Relaxed surfaces of V8Ni (I4/mmm)

Miller indices refer to the conventional cell with roughly a = 8.8 Å, c = 3.0 Å. A slab's termination, or an adsorbate's site, needn't be the most stable one. Unless it was free, the lattice is the bulk crystal's, which may come from another functional.

A (110) slab (3 Ni and 24 V atoms), relaxed in r2SCAN with the first 9 atoms held:
27
Lattice="3.0292 0 0 1.5146 6.1858 0 0 0 31.0736" pbc="T T F"
V 1.515 0 13.488
V 3.029 2.044 13.466
V 1.515 4.142 13.466
V 0 0 15.542
V 1.515 2.044 15.564
V 3.029 4.142 15.564
Ni 1.515 0 17.608
V 3.029 2.066 17.608
V 1.515 4.12 17.608
V 0 0 7.356
V 1.515 2.048 7.397
V 3.029 4.137 7.397
V 1.515 0 9.342
V 3.029 2.058 9.389
V 1.515 4.128 9.389
Ni 0 0 11.418
V 1.515 2.059 11.438
V 3.029 4.126 11.438
V 1.515 2.042 19.639
V 3.029 4.144 19.639
V 0 0 19.68
V 1.515 0 21.763
V 3.029 2.081 21.762
V 1.515 4.105 21.762
Ni 0 0 23.621
V 1.515 2.072 23.735
V 3.029 4.113 23.735

A (100) slab (3 Ni and 24 V atoms), relaxed in r2SCAN with the first 9 atoms held:
27
Lattice="3.0292 0 0 0 8.748 0 0 0 26.221" pbc="T T F"
V 1.515 1.484 11.654
Ni 1.515 4.374 11.654
V 1.515 7.264 11.654
V 0 0 13.138
V 0 2.913 13.115
V 0 5.835 13.115
V 1.515 4.374 14.544
V 1.515 1.461 14.567
V 1.515 7.287 14.567
Ni 0 0 7.441
V 0 2.848 7.436
V 0 5.9 7.436
V 1.515 1.457 8.691
V 1.515 4.374 8.734
V 1.515 7.291 8.691
V 0 0 10.191
V 0 2.929 10.177
V 0 5.819 10.177
Ni 0 0 16.012
V 0 2.893 16.046
V 0 5.855 16.046
V 1.515 1.427 17.491
V 1.515 7.321 17.491
V 1.515 4.374 17.575
V 0 2.804 18.814
V 0 5.944 18.814
V 0 0 18.904

A (101) slab (4 Ni and 32 V atoms), relaxed in r2SCAN:
36
Lattice="6.3685 0 0 0.3602 6.3583 0 0 0 25.0536" pbc="T T F"
V 2.344 0.157 7.51
V 0.289 2.331 7.51
V 4.92 4.649 7.504
V 4.398 2.167 8.221
V 2.412 4.268 8.221
Ni 0.028 0.027 8.313
V 2.004 1.893 9.142
V 6.369 4.004 9.212
V 4.358 6.133 9.212
V 5.986 1.651 10.141
V 4.025 3.803 10.126
V 1.986 5.883 10.141
V 3.652 1.422 11.097
V 1.626 3.566 11.097
Ni 6.004 5.673 11.113
V 1.266 1.196 12.038
V 5.639 3.322 12.06
V 3.636 5.442 12.06
V 5.297 0.994 12.994
V 3.301 3.12 13.015
V 1.292 5.232 12.994
Ni 5.292 5.001 13.941
V 2.941 0.75 13.957
V 0.915 2.894 13.957
V 0.542 0.513 14.928
V 4.95 2.665 14.913
V 2.941 4.791 14.913
V 4.567 0.312 15.842
V 0.569 4.542 15.842
V 2.564 2.423 15.911
Ni 4.539 4.289 16.74
V 2.156 0.048 16.832
V 0.17 2.149 16.832
V 4.278 1.985 17.543
V 2.224 4.159 17.543
V 6.376 6.025 17.55

A (310) slab (8 Ni and 64 V atoms), relaxed in r2SCAN with the first 30 atoms held:
72
Lattice="3.0292 0 0 0 27.6636 0 0 0 25.6298" pbc="T T F"
V 1.515 12.918 10.94
V 0 26.75 10.94
V 1.515 3.68 10.989
Ni 0 8.299 10.965
V 0 17.512 10.989
Ni 1.515 22.131 10.965
V 0 1.842 11.883
V 1.515 6.451 11.889
V 0 11.041 11.879
V 1.515 15.674 11.883
V 0 20.283 11.889
V 1.515 24.873 11.879
V 1.515 0.024 12.817
V 0 4.614 12.807
V 1.515 9.223 12.813
V 0 13.856 12.817
V 1.515 18.446 12.807
V 0 23.055 12.813
Ni 1.515 2.766 13.731
V 0 7.385 13.707
Ni 0 16.598 13.731
V 1.515 21.217 13.707
V 1.515 11.979 13.755
V 0 25.811 13.755
V 1.515 5.508 14.645
V 0 10.141 14.649
V 0 19.34 14.645
V 1.515 23.973 14.649
V 0 0.918 14.655
V 1.515 14.75 14.655
V 0 24.943 7.441
V 0 6.403 7.495
V 1.515 20.291 7.489
V 1.515 4.61 8.233
V 0 18.477 8.246
V 1.515 23.146 8.169
V 0 9.228 8.345
Ni 1.515 13.881 8.404
Ni 0 27.641 8.355
V 0 2.725 9.102
V 1.515 7.352 9.142
V 0 12.006 9.117
V 1.515 16.581 9.097
V 0 21.195 9.122
V 1.515 25.82 9.069
V 1.515 0.969 9.991
V 1.515 10.138 10.017
V 0 14.801 10.009
V 0 23.947 10.007
V 0 5.53 10.077
V 1.515 19.361 10.066
V 0 3.643 15.594
V 1.515 8.306 15.581
V 0 12.856 15.607
V 1.515 17.506 15.603
V 0 22.147 15.601
V 1.515 26.701 15.62
Ni 1.515 11.01 16.422
Ni 0 24.841 16.421
V 1.515 1.701 16.505
V 0 6.426 16.51
V 0 15.636 16.473
V 1.515 20.272 16.537
V 1.515 13.678 17.233
V 0 27.513 17.245
V 1.515 4.478 17.273
V 0 9.164 17.37
V 1.515 23.004 17.373
V 0 18.346 17.479
V 1.515 7.366 18.138
V 1.515 16.502 18.143
V 0 21.184 18.158

A (301) slab (5 Ni and 40 V atoms), relaxed in r2SCAN:
45
Lattice="7.6753 0 0 2.6899 7.1885 0 0 0 23.0003" pbc="T T F"
V 2.613 0.04 7.301
V 0.953 2.433 7.301
V 0.116 0.08 7.379
V 5.165 0.105 7.44
V 6.073 2.49 7.387
V 1.908 4.8 7.44
V 4.46 4.816 7.387
V 7.006 4.858 7.375
Ni 3.488 2.419 7.512
Ni 1.795 1.245 9.339
V 4.345 1.213 9.396
V 6.925 1.247 9.396
V 2.659 3.644 9.396
V 5.243 3.636 9.398
V 7.813 3.605 9.394
V 3.595 6.048 9.396
V 8.71 6.041 9.425
V 6.115 6.054 9.394
V 3.434 2.381 11.444
Ni 0 0 11.5
V 2.551 0.001 11.496
V 0.895 2.389 11.496
V 6.035 2.366 11.5
V 4.331 4.823 11.5
V 9.47 4.799 11.504
V 7.814 7.188 11.504
V 6.932 4.807 11.556
V 1.655 1.148 13.576
V 4.25 1.134 13.607
V 6.77 1.14 13.605
V 7.706 3.545 13.605
V 2.552 3.583 13.607
V 5.122 3.552 13.602
V 3.44 5.941 13.605
V 6.021 5.975 13.605
Ni 8.57 5.943 13.661
Ni 6.877 4.769 15.488
V 3.36 2.33 15.625
V 5.905 2.373 15.614
V 8.457 2.388 15.56
V 4.292 4.699 15.614
V 5.201 7.083 15.56
V 10.249 7.108 15.621
V 9.412 4.755 15.699
V 7.752 7.148 15.699

A (210) slab (12 Ni and 96 V atoms), relaxed in r2SCAN:
108
Lattice="3.0292 0 0 0 39.1222 0 0 0 26.2967" pbc="T T F"
Ni 0 0.093 7.537
V 0 26.132 7.528
V 0 6.512 7.587
V 1.515 17.622 8.044
V 1.515 24.222 8.012
V 1.515 37.23 8.032
V 1.515 4.612 8.072
V 1.515 11.137 8.145
V 1.515 30.773 8.14
V 0 2.643 8.625
V 0 9.215 8.637
V 0 15.699 8.584
V 0 22.281 8.563
V 0 28.842 8.597
V 0 35.295 8.604
V 1.515 20.366 9.09
V 1.515 0.77 9.246
V 1.515 7.16 9.336
Ni 1.515 13.701 9.273
V 1.515 26.782 9.271
Ni 1.515 33.311 9.293
V 0 18.302 9.756
V 0 11.749 9.859
V 0 24.832 9.943
V 0 31.352 9.866
V 0 37.854 9.87
V 0 5.225 10.017
V 1.515 16.292 10.43
V 1.515 9.747 10.549
V 1.515 22.834 10.538
V 1.515 29.347 10.524
V 1.515 35.887 10.488
V 1.515 3.274 10.657
V 0 14.317 11.111
V 0 20.899 11.067
V 0 33.92 11.14
V 0 1.357 11.237
Ni 0 27.399 11.224
Ni 0 7.806 11.286
V 1.515 12.395 11.847
V 1.515 18.958 11.759
V 1.515 25.448 11.891
V 1.515 31.976 11.855
V 1.515 38.517 11.883
V 1.515 5.87 11.983
V 0 16.952 12.429
V 0 10.384 12.516
V 0 23.472 12.492
V 0 29.954 12.501
V 0 36.52 12.519
V 0 3.912 12.612
V 1.515 14.985 13.072
Ni 1.515 21.511 13.073
V 1.515 34.546 13.119
Ni 1.515 1.962 13.224
V 1.515 8.488 13.225
V 1.515 28.049 13.178
V 0 19.561 13.685
V 0 0.001 13.804
V 0 13.089 13.781
V 0 26.076 13.777
V 0 32.641 13.795
V 0 6.522 13.868
V 1.515 17.603 14.314
V 1.515 11.078 14.449
V 1.515 24.079 14.413
V 1.515 30.62 14.441
V 1.515 37.147 14.406
V 1.515 4.515 14.538
Ni 0 15.668 15.011
V 0 22.116 15.06
Ni 0 35.197 15.072
V 0 2.575 15.23
V 0 9.156 15.185
V 0 28.675 15.157
V 1.515 20.199 15.639
V 1.515 13.726 15.748
V 1.515 0.639 15.759
V 1.515 26.709 15.809
V 1.515 33.249 15.772
V 1.515 7.181 15.866
V 0 18.248 16.28
V 0 11.724 16.438
V 0 24.741 16.427
V 0 31.244 16.431
V 0 37.763 16.354
V 0 5.171 16.541
Ni 1.515 9.773 17.024
V 1.515 16.313 16.961
Ni 1.515 29.285 17.003
V 1.515 35.813 17.026
V 1.515 22.704 17.051
V 1.515 3.107 17.207
V 0 1.193 17.734
V 0 7.774 17.713
V 0 14.259 17.66
V 0 20.83 17.672
V 0 27.3 17.693
V 0 33.754 17.7
V 1.515 12.336 18.152
V 1.515 18.861 18.225
V 1.515 31.822 18.156
V 1.515 5.852 18.253
V 1.515 25.366 18.265
V 1.515 38.374 18.284
V 0 16.961 18.709
Ni 0 23.381 18.759
V 0 36.464 18.769

A (001) slab (7 Ni and 56 V atoms), relaxed in r2SCAN:
63
Lattice="8.748 0 0 0 8.748 0 0 0 23.6476" pbc="T T F"
V 2.788 0 7.35
V 5.96 0 7.35
V 0 2.788 7.35
V 0 5.96 7.35
Ni 0 0 7.426
V 2.865 2.865 7.46
V 5.883 2.865 7.46
V 2.865 5.883 7.46
V 5.883 5.883 7.46
V 1.454 1.454 8.778
V 4.374 1.466 8.778
V 7.294 1.454 8.778
V 1.466 4.374 8.778
Ni 4.374 4.374 8.788
V 7.282 4.374 8.778
V 1.454 7.294 8.778
V 4.374 7.282 8.778
V 7.294 7.294 8.778
Ni 0 0 10.23
V 2.896 0 10.286
V 5.852 0 10.286
V 0 2.896 10.286
V 2.92 2.92 10.328
V 5.828 2.92 10.328
V 2.92 5.828 10.328
V 5.828 5.828 10.328
V 0 5.852 10.286
V 1.443 1.443 11.824
V 7.305 1.443 11.824
V 4.374 1.479 11.824
V 1.479 4.374 11.824
Ni 4.374 4.374 11.824
V 7.269 4.374 11.824
V 1.443 7.305 11.824
V 4.374 7.269 11.824
V 7.305 7.305 11.824
V 2.92 2.92 13.32
V 5.828 2.92 13.32
V 2.92 5.828 13.32
V 5.828 5.828 13.32
Ni 0 0 13.418
V 2.896 0 13.362
V 5.852 0 13.362
V 0 2.896 13.362
V 0 5.852 13.362
V 1.454 1.454 14.87
V 4.374 1.466 14.869
V 7.294 1.454 14.87
V 1.466 4.374 14.869
Ni 4.374 4.374 14.859
V 7.282 4.374 14.869
V 1.454 7.294 14.87
V 4.374 7.282 14.869
V 7.294 7.294 14.87
Ni 0 0 16.222
V 2.865 2.865 16.187
V 5.883 2.865 16.187
V 2.865 5.883 16.187
V 5.883 5.883 16.187
V 2.788 0 16.298
V 5.96 0 16.298
V 0 2.788 16.298
V 0 5.96 16.298

A (411) slab (12 Ni and 96 V atoms), relaxed in r2SCAN:
108
Lattice="7.6753 0 0 -1.2912 17.3798 0 0 0 24.9905" pbc="T T F"
V 5.825 3.605 7.474
V 3.279 3.672 7.512
Ni 0.677 3.584 7.595
V 4.286 1.286 7.927
V 1.742 1.336 7.97
V 6.8 1.283 7.996
V 4.915 9.936 8.033
V -0.212 9.824 8.103
V 2.435 9.938 8.072
V 5.796 7.654 8.429
V 1.285 16.326 8.413
V 0.694 7.614 8.545
V 3.237 7.656 8.461
V -1.196 16.248 8.498
V 3.847 16.263 8.584
V -0.361 13.968 8.939
V 1.599 5.332 9.038
V 4.192 5.34 9.001
V 4.745 13.939 8.974
Ni 6.734 5.297 9.079
Ni 2.177 14.037 9.173
V -0.071 2.949 9.635
V 2.533 2.989 9.62
V 5.091 2.976 9.601
V 0.652 11.678 9.638
V 3.172 11.676 9.591
V 5.742 11.667 9.612
V 0.88 0.589 10.163
V 3.414 0.578 10.161
V 6.005 0.581 10.202
V 1.563 9.321 10.241
V 4.103 9.299 10.221
V 6.637 9.275 10.234
Ni 5.052 6.948 10.688
Ni 0.488 15.628 10.672
V 5.615 15.612 10.711
V 3.028 15.653 10.726
V -0.109 6.976 10.758
V 2.469 6.993 10.763
V 5.866 4.644 11.343
V 0.739 4.661 11.332
V 3.335 4.688 11.335
V 1.349 13.31 11.311
V 3.939 13.312 11.305
V 6.508 13.355 11.29
V 1.629 2.289 11.909
V 4.215 2.317 11.956
V 6.755 2.293 11.952
V -0.259 11.021 11.999
V 2.293 11.037 11.958
V 4.829 10.995 11.977
Ni -1.284 17.337 12.446
V 2.531 0.002 12.469
V 5.11 0.002 12.49
V 0.661 8.688 12.521
Ni 3.185 8.732 12.544
V 5.758 8.688 12.501
V 4.112 6.397 13.039
V 6.652 6.373 13.035
V -0.392 15.033 13.033
V 2.16 15.049 12.992
V 4.747 15.075 13.013
V 1.563 6.401 13.082
V 5.002 4.046 13.648
V -0.143 4.002 13.656
V 2.453 4.028 13.658
V 3.068 12.714 13.701
V 0.552 12.76 13.679
V 5.638 12.758 13.685
V 0.723 1.697 14.227
V 3.301 1.714 14.232
Ni 5.815 1.741 14.302
Ni 1.413 10.441 14.319
V 6.548 10.417 14.265
V 3.962 10.457 14.279
V 0.338 16.749 14.749
V -0.222 8.112 14.829
V 2.312 8.101 14.827
V 4.862 8.109 14.788
V 2.939 16.794 14.757
V 5.473 16.77 14.769
V 0.659 5.701 15.37
V 3.263 5.741 15.356
V 5.776 5.714 15.39
V 1.249 14.392 15.353
V 3.834 14.403 15.379
V 6.405 14.394 15.4
Ni -0.276 12.033 15.818
Ni 4.133 3.393 15.912
V 1.593 3.358 15.953
V 6.675 3.35 15.989
V 4.831 12.13 16.017
V 2.262 12.101 16.051
V 2.498 1.076 16.446
V 5.729 9.806 16.406
V -0.045 1.034 16.529
V 3.097 9.822 16.493
V 5.071 1.036 16.562
V 0.616 9.744 16.577
V -0.534 16.132 16.919
V 2.112 16.246 16.887
V 1.45 7.354 17.021
V 4.068 7.407 16.995
V 4.661 16.134 16.957
V 6.581 7.404 17.064
Ni 2.515 5.106 17.395
V -0.087 5.018 17.479
V 5.042 5.085 17.517
